Relaxed crystal structures

RuBr2Cl2 (Cmmm), relaxed in r2SCAN+rVV10:
{"group": "Cmmm", "cell": {"a": 7.892, "b": 8.574, "c": 3.701}, "sites": [["Ru", "2a", 0, 0, 0], ["Br", "4j", 0, 0.199, 0.5], ["Cl", "4g", 0.2866, 0, 0]]}

RuICl7 (C2), relaxed in r2SCAN+rVV10:
{"group": "C2", "cell": {"a": 19.949, "b": 7.385, "c": 7.68, "beta": 119.63}, "sites": [["Ru", "4c", 0.9008, 0, 0.9271], ["I", "4c", 0.8314, 0.3917, 0.2166], ["Cl", "2a", 0, 0.2128, 0], ["Cl", "2a", 0, 0.7837, 0], ["Cl", "4c", 0.8095, 0.2352, 0.8652], ["Cl", "4c", 0.8087, 0.7656, 0.8467], ["Cl", "4c", 0.9301, -0.0122, 0.25], ["Cl", "4c", 0.8676, 0.0115, 0.6007], ["Cl", "4c", 0.9496, 0.4975, 0.2542], ["Cl", "4c", 0.8521, 0.5233, 0.5215]]}

RuBrCl7 (C2), relaxed in r2SCAN+rVV10:
{"group": "C2", "cell": {"a": 19.356, "b": 7.233, "c": 7.592, "beta": 118.53}, "sites": [["Ru", "4c", 0.8985, 0, 0.9324], ["Br", "4c", 0.8335, 0.394, 0.2252], ["Cl", "2a", 0, 0.2168, 0], ["Cl", "2a", 0, 0.7784, 0], ["Cl", "4c", 0.8064, 0.2393, 0.8796], ["Cl", "4c", 0.8053, 0.7621, 0.854], ["Cl", "4c", 0.929, -0.0135, 0.2572], ["Cl", "4c", 0.8652, 0.0141, 0.6046], ["Cl", "4c", 0.9475, 0.4963, 0.256], ["Cl", "4c", 0.8482, 0.5163, 0.5123]]}

RuBr2Cl6 (P-1), relaxed in r2SCAN+rVV10:
{"group": "P-1", "cell": {"a": 7.851, "b": 7.837, "c": 6.3, "alpha": 63.03, "beta": 59.44, "gamma": 101.32}, "sites": [["Ru", "1a", 0, 0, 0], ["Br", "1d", 0.5, 0, 0], ["Br", "1c", 0, 0.5, 0], ["Cl", "2i", 0.086, 0.7849, 0.2895], ["Cl", "2i", 0.2125, 0.3177, 0.9185], ["Cl", "2i", 0.6656, 0.8694, 0.4756]]}

RuBrCl7 (P-1), relaxed in r2SCAN+rVV10:
{"group": "P-1", "cell": {"a": 7.852, "b": 7.64, "c": 6.229, "alpha": 63.11, "beta": 59.5, "gamma": 100.83}, "sites": [["Ru", "1a", 0, 0, 0], ["Br", "1d", 0.5, 0, 0], ["Cl", "1c", 0, 0.5, 0], ["Cl", "2i", 0.0896, 0.7848, 0.2919], ["Cl", "2i", 0.2084, 0.3258, 0.9154], ["Cl", "2i", 0.669, 0.8713, 0.4752]]}

RuBr2Cl6 (P-1), relaxed in r2SCAN:
{"group": "P-1", "cell": {"a": 7.911, "b": 7.9, "c": 6.519, "alpha": 63.3, "beta": 60.59, "gamma": 100.68}, "sites": [["Ru", "1a", 0, 0, 0], ["Br", "1d", 0.5, 0, 0], ["Br", "1c", 0, 0.5, 0], ["Cl", "2i", 0.1006, 0.7973, 0.2688], ["Cl", "2i", 0.2082, 0.3167, 0.915], ["Cl", "2i", 0.6869, 0.8869, 0.4419]]}

Ru2Br5Cl13 (P1), relaxed in r2SCAN+rVV10:
{"group": "P1", "cell": {"a": 19.265, "b": 7.836, "c": 6.357, "alpha": 63.23, "beta": 66.37, "gamma": 107.63}, "sites": [["Ru", "1a", 0, 0, 0], ["Ru", "1a", 0.6077, 0.9447, 0.8651], ["Br", "1a", 0.8105, 0.9916, 0.9099], ["Br", "1a", -0.0006, 0.4975, 0.0039], ["Br", "1a", 0.61, 0.4468, 0.8616], ["Br", "1a", 0.1817, -0.0075, 0.137], ["Br", "1a", 0.4407, 0.1519, 0.8014], ["Cl", "1a", 0.3278, 0.2126, 0.0174], ["Cl", "1a", 0.0249, 0.7679, 0.3112], ["Cl", "1a", 0.9733, 0.2253, 0.6877], ["Cl", "1a", 0.0786, 0.3137, 0.9793], ["Cl", "1a", 0.9221, 0.69, 0.0189], ["Cl", "1a", 0.8645, 0.8495, 0.4216], ["Cl", "1a", 0.139, 0.1612, 0.5789], ["Cl", "1a", 0.5692, 0.1359, 0.5606], ["Cl", "1a", 0.648, 0.7471, 0.1449], ["Cl", "1a", 0.6938, 0.2786, 0.7955], ["Cl", "1a", 0.5223, 0.6068, 0.9346], ["Cl", "1a", 0.4771, 0.8035, 0.2918], ["Cl", "1a", 0.7366, 0.0948, 0.4247]]}

Ru2Br5Cl13 (P1), relaxed in r2SCAN+rVV10:
{"group": "P1", "cell": {"a": 18.517, "b": 7.828, "c": 6.574, "alpha": 121.83, "beta": 120.97, "gamma": 90.09}, "sites": [["Ru", "1a", 0, 0, 0], ["Ru", "1a", 0.6176, 0.2661, 0.1823], ["Br", "1a", 0.8075, 0.1298, 0.0788], ["Br", "1a", -0.0006, 0.5002, -0.001], ["Br", "1a", 0.6166, 0.763, 0.178], ["Br", "1a", 0.1943, 0.8685, 0.9241], ["Br", "1a", 0.3599, 1.0243, 0.8072], ["Cl", "1a", 0.2426, 0.7288, 0.6133], ["Cl", "1a", 0.1446, 0.9803, 0.2338], ["Cl", "1a", 0.8562, 0.0226, 0.769], ["Cl", "1a", 0.0494, 0.1991, 0.8931], ["Cl", "1a", 0.9496, 0.7998, 0.104], ["Cl", "1a", 0.0513, 0.3103, 0.4502], ["Cl", "1a", 0.9479, 0.69, 0.5486], ["Cl", "1a", 0.4778, 0.3163, 0.9909], ["Cl", "1a", 0.7601, 0.2328, 0.392], ["Cl", "1a", 0.6646, 0.4597, 0.0666], ["Cl", "1a", 0.5744, 0.0742, 0.3092], ["Cl", "1a", 0.6776, 0.5763, 0.6443], ["Cl", "1a", 0.558, 0.9517, 0.7261]]}

Ru2Br3Cl12 (P-1), relaxed in r2SCAN+rVV10:
{"group": "P-1", "cell": {"a": 9.68, "b": 12.049, "c": 6.081, "alpha": 89.36, "beta": 42.13, "gamma": 91.98}, "sites": [["Ru", "2i", 0.7765, 0.7616, -0.0385], ["Br", "1e", 0.5, 0.5, 0], ["Br", "1c", 0, 0.5, 0], ["Br", "1d", 0.5, 0, 0], ["Cl", "2i", 0.7126, 0.6126, 0.2809], ["Cl", "2i", 0.8121, 0.9047, 0.6525], ["Cl", "2i", 0.0495, 0.8322, 0.8304], ["Cl", "2i", 0.473, 0.6921, 0.1165], ["Cl", "2i", 0.5544, 0.8574, 0.4253], ["Cl", "2i", 0.9725, 0.6586, 0.5146]]}

RuBr2Cl6 (P-1), relaxed in optB86b-vdW:
{"group": "P-1", "cell": {"a": 7.938, "b": 7.981, "c": 6.55, "alpha": 55.42, "beta": 54.95, "gamma": 90.31}, "sites": [["Ru", "1a", 0, 0, 0], ["Br", "1d", 0.5, 0, 0], ["Br", "1c", 0, 0.5, 0], ["Cl", "2i", 0.2055, 0.7988, 0.0809], ["Cl", "2i", 0.1404, 0.2215, 1.0517], ["Cl", "2i", 0.6759, 0.7266, 0.5815]]}

BrCl (Cmcm), no spin, relaxed in r2SCAN+rVV10:
{"group": "Cmcm", "cell": {"a": 6.391, "b": 4.568, "c": 7.702}, "sites": [["Br", "4a", 0, 0, 0], ["Cl", "4c", 0, 0.313, 0.25]]}
